Relaxed surfaces of YPt2Si2 (P4/nmm)

Miller indices refer to the conventional cell with roughly a = 4.2 Å, c = 9.9 Å. A slab's termination, or an adsorbate's site, needn't be the most stable one. Unless it was free, the lattice is the bulk crystal's, which may come from another functional.

A (112) slab (16 Pt, 16 Si and 8 Y atoms), relaxed in RPBE:
40
Lattice="5.9903 0 0 0 11.5583 0 0 0 24.2834" pbc="T T F"
Pt 0 4.328 7.94
Si 0 10.292 7.85
Si 1.774 2.662 8.079
Si 4.217 2.662 8.079
Y 2.995 5.547 8.456
Pt 1.438 8.512 8.488
Pt 4.552 8.512 8.488
Y 2.995 11.312 8.465
Pt 0 0.95 8.702
Si 0 6.525 8.82
Pt 2.995 2.919 10.279
Si 2.995 8.801 10.31
Si 1.401 1.143 10.748
Si 4.589 1.143 10.748
Y 0 3.946 10.802
Pt 1.498 6.862 10.89
Pt 4.493 6.862 10.89
Y 0 9.861 10.975
Si 2.995 4.96 11.476
Pt 2.995 10.935 11.505
Pt 0 1.316 12.779
Si 0 7.291 12.807
Y 2.995 2.389 13.309
Pt 1.497 5.389 13.394
Pt 4.493 5.389 13.394
Y 2.995 8.305 13.481
Si 1.594 11.107 13.535
Si 4.396 11.107 13.535
Si 0 3.449 13.974
Pt 0 9.331 14.004
Si 2.995 5.726 15.463
Pt 2.995 11.3 15.582
Y 0 0.938 15.818
Pt 1.557 3.739 15.795
Pt 4.433 3.739 15.795
Y 0 6.704 15.827
Si 1.221 9.588 16.204
Si 4.769 9.588 16.204
Pt 2.995 7.923 16.343
Si 2.995 1.959 16.433

A (112) slab with O added as an adsorbate (1 O, 32 Pt, 32 Si and 16 Y atoms), relaxed in RPBE with the first 40 atoms held:
81
Lattice="-11.9807 0 0 -5.9903 -11.5583 0 0 0 24.2834" pbc="T T F"
Si -11.981 -1.267 6.6
Si -5.99 -1.267 6.6
Pt -11.981 -7.23 6.69
Pt -5.99 -7.23 6.69
Si -16.197 -8.896 6.829
Si -13.754 -8.896 6.829
Si -10.207 -8.896 6.829
Si -7.764 -8.896 6.829
Y -14.976 -6.012 7.206
Y -8.986 -6.012 7.206
Pt -13.419 -3.047 7.238
Pt -10.542 -3.047 7.238
Pt -7.429 -3.047 7.238
Pt -4.552 -3.047 7.238
Y -8.986 -0.246 7.215
Y -2.995 -0.246 7.215
Pt -11.981 -10.608 7.452
Pt -5.99 -10.608 7.452
Si -11.981 -5.033 7.57
Si -5.99 -5.033 7.57
Pt -14.976 -8.639 9.029
Pt -8.986 -8.639 9.029
Si -8.986 -2.757 9.06
Si -2.995 -2.757 9.06
Si -16.57 -10.415 9.498
Si -13.382 -10.415 9.498
Si -10.58 -10.415 9.498
Si -7.391 -10.415 9.498
Y -11.981 -7.613 9.552
Y -5.99 -7.613 9.552
Pt -13.478 -4.697 9.64
Pt -10.483 -4.697 9.64
Pt -7.488 -4.697 9.64
Pt -4.493 -4.697 9.64
Y -11.981 -1.697 9.725
Y -5.99 -1.697 9.725
Si -14.976 -6.599 10.226
Si -8.986 -6.599 10.226
Pt -8.986 -0.623 10.255
Pt -2.995 -0.623 10.255
Pt -11.981 -10.24 11.529
Pt -5.99 -10.229 11.511
Si -11.981 -4.277 11.559
Si -5.99 -4.267 11.558
Y -14.974 -9.171 12.062
Y -8.988 -9.171 12.063
Pt -13.485 -6.173 12.146
Pt -10.482 -6.177 12.143
Pt -7.485 -6.172 12.14
Pt -4.492 -6.17 12.141
Y -9 -3.267 12.212
Y -2.982 -3.263 12.211
Si -10.411 -0.452 12.254
Si -1.567 -0.452 12.253
Si -7.567 -0.447 12.29
Si -4.416 -0.447 12.29
Si -11.982 -8.112 12.728
Si -5.989 -8.107 12.723
Pt -11.979 -2.241 12.763
Pt -5.992 -2.247 12.831
Si -14.976 -5.833 14.219
Si -8.984 -5.841 14.213
Pt -9.023 -0.243 14.296
Pt -2.957 -0.242 14.295
Pt -13.541 -7.828 14.548
Pt -10.422 -7.832 14.548
Y -11.983 -10.61 14.628
Y -5.987 -10.609 14.554
Pt -7.543 -7.815 14.551
Pt -4.436 -7.809 14.551
Y -11.978 -4.885 14.58
Y -5.992 -4.902 14.568
Si -7.33 -1.939 14.861
Si -4.651 -1.938 14.856
Si -10.757 -1.986 14.959
Si -1.22 -1.98 14.956
Pt -8.979 -3.646 15.118
Pt -2.997 -3.635 15.121
Si -14.985 -9.6 15.19
Si -8.976 -9.602 15.195
O -5.988 -1.202 15.801
